Relaxed structures from a DFT study of a Ga dangling bond (backed by three N) near the interface of SiO2 on the polar faces of Al0.25Ga0.75N

They can include metastable forms and reference structures, such as a clean host or a free molecule. Learned potentials proposed many of the starting structures, and made any amorphous part.

A periodic cell (Al20Ga59H5N75O73Si33, net moment 1 μB), relaxed in HSE06:
265
Lattice="11.4786 0 0 -0.4415 11.4701 0 0.8757 -0.6175 24.9292" pbc="T T T"
N 8.497 7.172 0.49
N 2.304 8.832 0.458
N 4.625 11.057 0.602
N 9.405 4.151 0.695
N 3.297 5.709 0.73
N 0.165 6.439 0.718
N 5.424 7.926 0.699
N 6.241 4.886 0.755
N 1.885 0.407 0.879
N 10.373 1.128 0.942
N 7.226 1.898 0.881
N 1.036 3.386 0.862
N 10.758 9.558 0.854
N 7.785 10.315 0.859
N 4.136 2.686 0.964
Ga 10.296 7.706 1.239
Ga 4.096 9.294 1.226
Ga 3.747 0.84 1.326
Ga 11.157 4.692 1.349
Ga 8.031 5.402 1.255
Ga 1.925 7.027 1.277
Ga 7.222 8.504 1.313
Al 1.056 10.058 1.289
Ga 6.795 0.078 1.362
Ga 9.014 2.388 1.416
Ga 2.79 3.965 1.435
Al 5.021 6.166 1.384
Al 9.489 10.849 1.445
Al 0.595 1.647 1.468
Ga 5.91 3.164 1.51
N 8.037 5.444 3.245
N 10.276 7.714 3.217
N 4.109 9.221 3.227
N 1.105 9.976 3.207
N 6.776 0.082 3.311
N 3.729 0.848 3.296
N 0.629 1.637 3.33
N 11.172 4.685 3.293
N 5.009 6.213 3.283
N 1.975 7.008 3.262
N 7.162 8.478 3.261
N 9.447 10.788 3.317
N 8.976 2.399 3.358
N 5.912 3.2 3.42
N 2.81 3.992 3.367
Ga 1.952 0.32 3.882
Ga 10.327 1.117 3.933
Ga 1.033 3.43 3.949
Ga 9.393 4.205 3.928
Al 6.322 4.971 3.924
Al 3.264 5.744 3.912
Ga 0.166 6.476 3.878
Ga 8.515 7.216 3.897
Al 5.426 7.983 3.868
Al 2.387 8.754 3.887
Ga 10.785 9.494 3.865
Ga 7.663 10.267 3.919
Ga 4.576 11.014 3.924
Ga 7.212 1.867 3.973
Ga 4.124 2.649 3.952
N 1.939 0.331 5.827
N 6.327 4.967 5.818
N 3.236 5.749 5.813
N 8.525 7.24 5.849
N 5.417 8.02 5.779
N 2.406 8.734 5.812
N 10.777 9.504 5.814
N 10.321 1.104 5.868
N 7.193 1.832 5.907
N 4.115 2.642 5.89
N 0.997 3.435 5.879
N 9.442 4.207 5.873
N 0.187 6.446 5.852
N 7.626 10.302 5.876
N 4.6 11.001 5.888
Al 11.185 4.688 6.449
Al 1.931 6.976 6.418
Al 6.768 0.079 6.484
Ga 3.7 0.833 6.48
Ga 0.618 1.614 6.473
Ga 8.984 2.389 6.456
Ga 5.898 3.18 6.488
Ga 2.782 3.953 6.456
Ga 8.081 5.457 6.514
Ga 5.013 6.242 6.5
Ga 10.304 7.737 6.461
Ga 7.177 8.501 6.496
Al 4.145 9.247 6.45
Ga 1.057 10.023 6.457
Ga 9.434 10.772 6.451
N 11.184 4.654 8.33
N 1.936 6.955 8.318
N 6.763 0.098 8.38
N 3.671 0.875 8.435
N 0.65 1.567 8.416
N 8.979 2.373 8.374
N 5.865 3.219 8.441
N 2.811 3.912 8.39
N 10.278 7.761 8.409
N 4.181 9.223 8.364
N 1.066 10.081 8.423
N 9.442 10.755 8.389
N 8.036 5.433 8.465
N 5.062 6.239 8.494
N 7.137 8.474 8.46
Al 4.116 2.668 8.937
Ga 0.125 6.45 8.922
Ga 2.385 8.751 8.914
Al 1.954 0.356 9.046
Ga 10.311 1.09 8.972
Ga 7.209 1.901 9.018
Ga 1.033 3.381 9.032
Ga 9.417 4.156 9.009
Ga 3.278 5.677 9.028
Ga 7.661 10.273 9.001
Ga 4.564 11.032 9.019
Al 6.32 4.943 9.132
Ga 8.513 7.228 9.102
Al 5.427 7.999 9.148
Ga 10.779 9.524 9.084
N 4.084 2.714 10.774
N 0.17 6.46 10.841
N 2.363 8.677 10.85
N 10.298 1.105 10.875
N 9.432 4.096 10.918
N 7.695 10.283 10.918
N 1.988 0.371 10.997
N 7.254 1.906 10.967
N 0.991 3.296 10.979
N 3.207 5.714 11.012
N 8.518 7.224 11.045
N 4.532 11.014 11.008
N 6.308 4.918 11.092
N 5.345 8.072 11.14
N 10.83 9.567 11.106
Al 1.878 6.943 11.174
Ga 6.794 0.105 11.512
Ga 3.795 0.985 11.477
Al 9.022 2.362 11.542
Ga 11.196 4.661 11.506
Ga 9.43 10.823 11.547
Al 0.547 1.526 11.55
Ga 5.819 3.07 11.573
Ga 2.748 3.883 11.642
Al 3.946 9.325 11.646
Ga 1.184 10.034 11.585
Ga 8.152 5.389 11.653
Ga 7.22 8.535 11.684
Ga 4.974 6.21 11.792
Ga 10.34 7.704 11.757
O 5.082 1.998 13.034
O 2.686 9.729 13.105
O 11.713 0.948 13.169
O 9.319 2.145 13.234
H 2.795 3.779 13.167
O 11.358 5.19 13.232
O 6.934 -0.077 13.282
O 8.666 5.209 13.372
O 7.543 8.921 13.449
O 4.978 6.065 13.622
O 9.08 11.053 13.728
Si 10.298 1.093 13.944
Si 7.499 10.413 14.034
Si 10.06 5.257 14.168
Si 5.21 2.283 14.642
O 3.273 7.704 14.652
Si 3.004 9.283 14.686
O 6.377 3.428 14.778
O 4.381 10.063 14.926
Si 4.141 6.364 14.963
O 10.043 6.607 15.103
O 3.738 2.718 15.15
O 10.189 4.053 15.231
O 3.003 5.23 15.23
O 10.628 1.488 15.473
O 5.622 1.027 15.557
O 6.919 10.48 15.553
O 1.166 3.239 15.68
Si 2.697 3.754 15.819
O 1.876 9.555 15.813
O 7.742 5.607 15.881
Si 5.378 10.929 15.855
Si 11.078 2.973 16
Si 7.124 4.09 16.062
O 5.044 6.577 16.332
Si 8.931 6.694 16.259
O 8.629 8.287 16.52
O 8.153 3.033 16.721
O 10.92 9.66 16.651
O 5.94 4.277 17.155
Si 0.968 9.399 17.163
O 2.976 3.804 17.387
Si 9.47 9.406 17.352
O 4.907 10.585 17.353
O 10.633 3.063 17.567
O 8.616 10.759 17.63
Si 5.593 5.772 17.663
O 9.466 6.193 17.706
O 1.08 7.943 17.913
Si 9.077 2.981 18.061
O 1.436 10.542 18.233
O 6.924 6.295 18.479
Si 3.135 4.617 18.749
O 4.394 5.642 18.728
O 9.872 8.926 18.849
Si 5.385 -0.45 18.908
O 8.873 1.607 18.861
Si 8.438 5.795 18.896
Si 8.48 0.056 18.959
O 8.594 4.185 19.045
O 1.833 5.548 18.98
O 4.5 0.897 19.115
O 6.91 -0.066 19.182
Si 1.387 7.074 19.275
Si 1.696 -0.37 19.758
O 3.4 3.434 19.804
O 4.459 9.736 19.792
O 2.113 1.177 19.961
O 2.615 7.818 20.009
Si 3.594 1.857 20.074
Si 9.959 9.854 20.184
O 11.204 10.87 20.183
O 8.917 6.51 20.257
O 11.582 6.906 20.27
O 8.677 10.812 20.266
Si 3.278 9.109 20.716
O 2.155 10.266 20.804
Si 10.185 7.136 21.045
O 10.039 8.727 21.318
O 4.347 1.892 21.499
O 5.796 -0.251 22.106
O 3.644 8.658 22.239
O 10.086 6.466 22.549
Si 5.247 1.163 22.6
O 5.365 4.208 23.233
O 6.147 8.637 23.182
O 11.477 4.294 23.298
O 1.572 7.308 23.259
O 6.434 1.946 23.381
O 10.219 1.922 23.39
O 8.786 4.102 23.399
O 2.767 4.698 23.357
O 7.4 6.257 23.406
O 1.554 0.868 23.523
Ga 6.025 10.376 23.541
O 8.211 -0.566 23.593
O 4.678 6.616 23.56
O 8.734 8.329 23.58
Si 2.715 8.374 23.559
O 10.341 10.345 23.646
O 4.13 0.658 23.741
Ga 7.023 3.718 23.733
Ga 1.207 5.568 23.693
Si 8.957 6.744 23.678
O 2.026 9.859 23.687
Si 10.216 3.464 23.808
Ga 11.286 0.589 23.891
Si 4.214 5.078 23.859
Si 6.153 7.235 23.853
Si 8.87 9.852 24.02
Si 2.727 -0.06 24.051
H 8.065 1.249 24.787
H 1.94 2.747 24.768
H 11.58 9.04 24.765
H 5.107 2.102 24.881

A periodic cell (Al20Ga59H5N75O73Si33, charge -1), relaxed in HSE06:
265
Lattice="11.4786 0 0 -0.4415 11.4701 0 0.8757 -0.6175 24.9292" pbc="T T T"
N 2.298 8.836 0.446
N 8.492 7.177 0.484
N 4.621 11.06 0.591
N 9.4 4.155 0.681
N 6.237 4.889 0.742
N 3.294 5.712 0.717
N 0.159 6.441 0.705
N 5.421 7.929 0.688
N 1.032 3.389 0.848
N 10.753 9.562 0.841
N 7.781 10.319 0.845
N 1.879 0.41 0.868
N 10.368 1.132 0.929
N 7.22 1.901 0.869
N 4.132 2.69 0.953
Ga 10.292 7.71 1.234
Ga 4.092 9.296 1.222
Ga 3.742 0.844 1.321
Ga 11.152 4.695 1.341
Ga 8.026 5.406 1.252
Ga 1.919 7.028 1.27
Ga 7.217 8.509 1.31
Al 1.05 10.061 1.285
Ga 6.79 0.082 1.357
Ga 9.008 2.391 1.409
Ga 2.786 3.968 1.427
Al 5.018 6.169 1.377
Al 9.484 10.852 1.438
Al 0.589 1.651 1.46
Ga 5.905 3.168 1.504
N 8.03 5.449 3.233
N 1.97 7.011 3.246
N 10.27 7.718 3.204
N 4.105 9.225 3.214
N 1.099 9.98 3.194
N 6.769 0.087 3.299
N 3.724 0.853 3.285
N 0.624 1.642 3.317
N 8.969 2.404 3.344
N 11.165 4.688 3.278
N 5.004 6.217 3.271
N 7.156 8.482 3.251
N 9.44 10.792 3.304
N 5.906 3.206 3.41
N 2.805 3.996 3.353
Ga 1.946 0.325 3.878
Ga 10.32 1.122 3.927
Ga 1.028 3.435 3.945
Ga 9.386 4.209 3.923
Al 6.317 4.976 3.924
Al 3.26 5.747 3.907
Ga 0.16 6.48 3.874
Ga 8.51 7.22 3.895
Al 5.421 7.986 3.868
Al 2.382 8.757 3.879
Ga 10.778 9.498 3.862
Ga 7.655 10.271 3.916
Ga 4.57 11.018 3.922
Ga 7.206 1.872 3.97
Ga 4.118 2.655 3.951
N 1.933 0.337 5.814
N 6.321 4.974 5.812
N 3.232 5.753 5.799
N 0.182 6.449 5.833
N 8.519 7.245 5.836
N 5.412 8.023 5.772
N 2.403 8.738 5.792
N 10.769 9.509 5.8
N 10.313 1.112 5.853
N 7.185 1.838 5.897
N 4.109 2.648 5.883
N 0.993 3.441 5.866
N 9.434 4.214 5.859
N 7.615 10.306 5.862
N 4.592 11.006 5.879
Al 11.178 4.693 6.445
Al 1.926 6.981 6.41
Ga 9.425 10.779 6.444
Al 6.761 0.085 6.482
Ga 3.691 0.839 6.481
Ga 0.611 1.619 6.469
Ga 8.977 2.397 6.455
Ga 5.892 3.188 6.492
Ga 2.775 3.962 6.46
Ga 8.076 5.466 6.522
Ga 5.005 6.246 6.509
Ga 10.298 7.738 6.465
Ga 7.173 8.503 6.503
Al 4.138 9.249 6.45
Ga 1.052 10.025 6.451
N 11.174 4.651 8.312
N 1.935 6.961 8.292
N 6.752 0.107 8.37
N 3.663 0.883 8.429
N 0.642 1.57 8.403
N 8.968 2.381 8.365
N 5.859 3.227 8.438
N 2.805 3.923 8.388
N 10.275 7.759 8.394
N 4.176 9.226 8.357
N 1.065 10.083 8.399
N 9.424 10.766 8.366
N 8.031 5.442 8.461
N 5.054 6.244 8.494
N 7.134 8.478 8.454
Al 4.109 2.678 8.939
Ga 0.125 6.45 8.941
Ga 2.374 8.747 8.914
Al 1.94 0.354 9.037
Ga 10.3 1.097 8.966
Ga 7.202 1.907 9.021
Ga 1.023 3.388 9.031
Ga 9.41 4.165 9.012
Ga 3.26 5.696 9.044
Ga 7.65 10.277 8.997
Ga 4.556 11.034 9.017
Al 6.319 4.954 9.143
Ga 8.524 7.237 9.148
Ga 10.764 9.525 9.075
Al 5.425 8.005 9.155
N 4.079 2.717 10.775
N 0.196 6.408 10.818
N 2.35 8.681 10.844
N 10.281 1.133 10.865
N 9.421 4.104 10.916
N 7.676 10.295 10.912
N 1.98 0.369 10.984
N 7.245 1.911 10.964
N 0.992 3.284 10.967
N 3.206 5.73 11.026
N 10.812 9.629 11.023
N 4.524 11.019 11
N 6.304 4.92 11.097
N 8.497 7.23 11.063
N 5.332 8.082 11.136
Al 1.85 6.948 11.225
Ga 3.773 0.981 11.442
Ga 6.783 0.111 11.515
Al 0.538 1.527 11.537
Al 9.011 2.379 11.545
Ga 11.196 4.67 11.49
Ga 1.133 10.019 11.541
Ga 9.425 10.832 11.497
Ga 5.813 3.08 11.575
Ga 2.735 3.892 11.638
Al 3.933 9.326 11.649
Ga 8.165 5.424 11.662
Ga 7.227 8.528 11.68
Ga 4.976 6.219 11.788
Ga 10.442 7.774 12.096
O 5.098 2.023 13.043
O 2.763 9.697 13.118
O 11.706 0.959 13.16
O 9.305 2.144 13.239
H 2.792 3.77 13.163
O 6.925 -0.057 13.288
O 11.367 5.069 13.251
O 8.666 5.185 13.388
O 7.499 8.933 13.454
O 4.981 6.074 13.627
O 9.073 11.055 13.729
Si 10.291 1.088 13.934
Si 7.498 10.427 14.025
Si 10.068 5.217 14.169
Si 5.22 2.281 14.647
O 3.285 7.691 14.731
Si 3.035 9.271 14.698
O 6.382 3.428 14.812
Si 4.16 6.35 14.978
O 4.408 10.044 14.976
O 10.07 6.557 15.13
O 3.742 2.699 15.163
O 3.023 5.213 15.244
O 10.17 4.029 15.264
O 10.633 1.469 15.469
O 5.627 1.027 15.57
O 6.947 10.501 15.559
O 1.17 3.228 15.693
Si 2.702 3.739 15.821
O 1.887 9.568 15.809
O 7.757 5.581 15.924
Si 5.406 10.933 15.868
Si 11.081 2.95 16.003
Si 7.14 4.063 16.096
O 5.076 6.541 16.346
Si 8.959 6.663 16.276
O 8.649 8.258 16.534
O 10.924 9.664 16.666
O 8.16 2.996 16.754
O 5.966 4.246 17.204
Si 0.979 9.403 17.151
O 2.987 3.789 17.393
Si 9.477 9.388 17.361
O 4.959 10.596 17.378
O 10.652 3.028 17.579
Si 5.616 5.748 17.683
O 9.489 6.178 17.732
O 8.609 10.732 17.659
O 1.09 7.949 17.914
Si 9.101 2.955 18.08
O 1.45 10.544 18.227
O 6.942 6.273 18.512
Si 3.145 4.613 18.746
O 4.407 5.632 18.741
Si 5.405 -0.443 18.927
O 8.906 1.585 18.894
Si 8.459 5.775 18.915
O 9.884 8.907 18.859
Si 8.491 0.039 18.987
O 1.845 5.551 18.968
O 4.507 0.898 19.125
O 8.622 4.164 19.065
O 6.923 -0.051 19.235
Si 1.4 7.074 19.268
Si 1.703 -0.372 19.749
O 3.396 3.435 19.812
O 4.471 9.738 19.801
O 2.116 1.176 19.96
O 2.627 7.817 20.008
Si 3.595 1.859 20.076
Si 9.977 9.838 20.188
O 11.212 10.866 20.174
O 8.936 6.493 20.276
O 11.601 6.892 20.273
O 8.688 10.785 20.29
Si 3.285 9.11 20.716
O 2.16 10.266 20.799
Si 10.208 7.125 21.052
O 10.075 8.716 21.325
O 4.344 1.896 21.503
O 5.79 -0.251 22.105
O 3.644 8.661 22.241
Si 5.244 1.163 22.6
O 10.103 6.465 22.561
O 5.363 4.208 23.222
O 1.569 7.31 23.248
O 6.151 8.637 23.169
O 11.479 4.288 23.285
O 2.765 4.706 23.342
O 6.434 1.947 23.375
O 10.217 1.924 23.375
O 8.783 4.099 23.381
O 7.404 6.261 23.398
O 1.55 0.87 23.508
O 4.682 6.616 23.547
Ga 6.021 10.374 23.539
O 8.206 -0.564 23.578
O 8.736 8.334 23.565
Si 2.708 8.379 23.555
O 10.336 10.351 23.629
O 4.125 0.659 23.736
Ga 7.021 3.721 23.728
Ga 1.202 5.571 23.685
Si 8.96 6.75 23.676
O 2.018 9.863 23.674
Si 10.213 3.465 23.796
Si 4.213 5.081 23.849
Si 6.155 7.237 23.845
Ga 11.283 0.593 23.883
Si 2.721 -0.058 24.043
Si 8.866 9.856 24.009
H 8.057 1.252 24.775
H 1.935 2.75 24.755
H 11.575 9.044 24.752
H 5.104 2.106 24.871
